Relaxed surfaces of TaBeB (I41md)

Miller indices refer to the conventional cell with roughly a = 3.2 Å, c = 11.2 Å. A slab's termination, or an adsorbate's site, needn't be the most stable one. Unless it was free, the lattice is the bulk crystal's, which may come from another functional.

A (112) slab (10 B, 10 Be and 10 Ta atoms), relaxed in r2SCAN with the first 10 atoms held:
30
Lattice="4.5945 0 0 0 6.0581 0 0 0 24.1108" pbc="T T F"
Be 1.149 2.152 10.284
Be 2.297 5.181 10.284
B 0 2.581 11.701
B 3.446 5.61 11.701
Ta 1.149 0.414 12.054
Ta 2.297 3.443 12.054
Be 3.446 1.28 12.41
Be 0 4.309 12.41
B 2.297 1.71 13.827
B 1.149 4.739 13.827
B 3.248 1.231 7.521
B 0.198 4.26 7.521
Ta 1.19 2.168 7.888
Ta 2.256 5.197 7.888
Be 4.569 0 7.96
Be 3.471 3.029 7.96
B 1.128 0.419 9.527
B 2.317 3.448 9.527
Ta 3.454 1.29 9.933
Ta 4.586 4.319 9.933
Ta 0.01 2.58 14.192
Ta 3.436 5.609 14.192
Be 1.124 0.414 14.524
Be 2.321 3.443 14.524
B 0.023 0.837 16.051
B 3.423 3.866 16.051
Ta 2.292 1.697 16.159
Ta 1.153 4.726 16.159
Be 0.044 2.604 16.769
Be 3.402 5.633 16.769

A (110) slab (10 B, 10 Be and 10 Ta atoms), relaxed in r2SCAN:
30
Lattice="4.5945 0 0 -2.2972 5.6056 0 0 0 25.2376" pbc="T T F"
Be 2.219 0.958 7.388
B 0.115 4.717 7.504
Ta 2.218 5.575 7.589
Be -1.142 3.692 8.405
B 3.437 1.815 8.572
Ta 1.141 2.826 8.629
B 2.323 4.654 9.707
Ta 2.288 0 9.784
Be -0.006 0.935 9.764
B 1.153 1.874 10.886
Ta -1.141 2.816 10.86
Be 1.158 3.748 10.882
Be 2.303 0.945 12.047
B 0.011 4.674 12.044
Ta 0.005 0.009 12.066
B 3.457 1.872 13.194
Ta 1.153 2.811 13.172
Be -1.143 3.748 13.191
Ta 2.305 0.013 14.377
Be 0.009 0.946 14.355
B 2.301 4.677 14.352
B 1.175 1.851 15.53
Ta 3.437 2.803 15.454
Be 1.143 3.738 15.474
Ta -0.008 0.023 16.609
B -0.009 4.618 16.666
Be 2.304 0.889 16.833
Ta 1.069 2.772 17.648
B 3.561 1.915 17.733
Be -1.227 3.761 17.85

A (103) slab (10 B, 10 Be and 10 Ta atoms), relaxed in r2SCAN with the first 12 atoms held:
30
Lattice="3.2488 0 0 -1.6244 7.4277 0 0 0 26.5469" pbc="T T F"
B 1.624 1.379 11.128
Ta 0 6.328 11.126
B 1.624 4.56 11.741
Be 1.624 2.788 12.354
Ta 0 1.016 12.965
Be 1.624 5.969 12.967
Ta 0 4.197 13.578
B 0 6.675 13.58
B 1.624 2.428 14.193
Be 1.624 0.657 14.805
Be 1.624 3.838 15.418
Ta 1.624 6.312 15.417
Be 1.624 7.166 7.337
Be 0 2.716 7.912
Ta 0 5.374 8.153
B 1.624 3.521 8.546
Ta 1.624 1.027 8.788
B 1.624 6.712 9.27
Be 1.624 4.919 9.868
Be 0 0.67 10.54
Ta 0 3.151 10.483
Ta 0 2.071 16.038
B 0 4.523 16.013
B 1.624 0.322 16.684
Be 0 5.938 17.173
Ta 1.624 4.182 17.888
Be 1.624 1.703 18.115
B 0 2.5 18.411
Ta 1.624 7.235 18.43
B 0 5.675 18.944

A (101) slab (10 B, 10 Be and 10 Ta atoms), relaxed in r2SCAN with the first 13 atoms held:
30
Lattice="3.2488 0 0 -1.6244 5.8362 0 0 0 29.9823" pbc="T T F"
Ta 1.624 4.026 11.87
Ta 1.624 0.882 12.65
B 0 2.68 13.171
Be 0 4.473 13.691
B 1.624 5.372 13.951
Be 0 1.329 14.471
Ta 1.624 3.122 14.99
Ta 0 5.814 15.771
B 0 1.775 16.291
Be 0 3.569 16.811
B 1.624 4.467 17.072
Be 0 0.425 17.591
Ta 1.624 2.218 18.111
Be 1.624 0.33 7.419
B 0 1.164 7.932
Be 0 3.12 8.007
Ta 1.624 4.93 8.847
Ta 1.624 1.805 9.46
B 0 3.591 10.01
Be 0 5.38 10.591
B 0 0.43 10.839
Be 0 2.236 11.32
Ta 0 4.9 18.883
B 0 0.88 19.4
Be 0 2.652 19.981
B 1.624 3.542 20.252
Be 1.625 5.354 20.629
Ta 1.624 1.244 21.241
Ta 0 4.158 21.969
B 1.625 5.752 22.385

A (105) slab (12 B, 12 Be and 12 Ta atoms), relaxed in r2SCAN with the first 12 atoms held:
36
Lattice="3.2488 0 0 -1.6244 9.8686 0 0 0 24.8967" pbc="T T F"
Be 1.624 8.236 11.141
Ta 0 6.367 11.293
B 1.624 4.501 11.449
Be 1.624 2.633 11.602
Ta 0 0.765 11.754
B 0 8.767 11.911
Be 1.624 5.562 12.986
Ta 0 3.694 13.138
B 1.624 1.828 13.295
Be 0 9.828 13.448
Ta 1.624 7.959 13.6
B 0 6.094 13.756
Be 0 3.612 7.355
Ta 1.624 1.718 7.745
Be 1.624 7.986 7.679
B 0 0.086 7.862
B 1.624 4.239 8.124
Ta 0 6.097 8.175
Be 0 1.045 9.386
Ta 0 9.028 9.373
B 1.624 7.163 9.563
Be 1.624 5.295 9.741
Ta 0 3.438 9.901
B 1.624 1.579 10.085
Be 1.624 2.905 14.831
Ta 0 1.022 14.987
Be 0 7.171 15.218
B 0 9.03 15.167
Ta 1.624 5.31 15.529
B 0 3.408 15.674
Ta 1.624 8.102 16.728
Be 1.624 0.142 16.851
B 0 6.455 16.875
Ta 1.624 2.501 17.191
B 0 0.868 17.37
Be 0 4.521 17.36
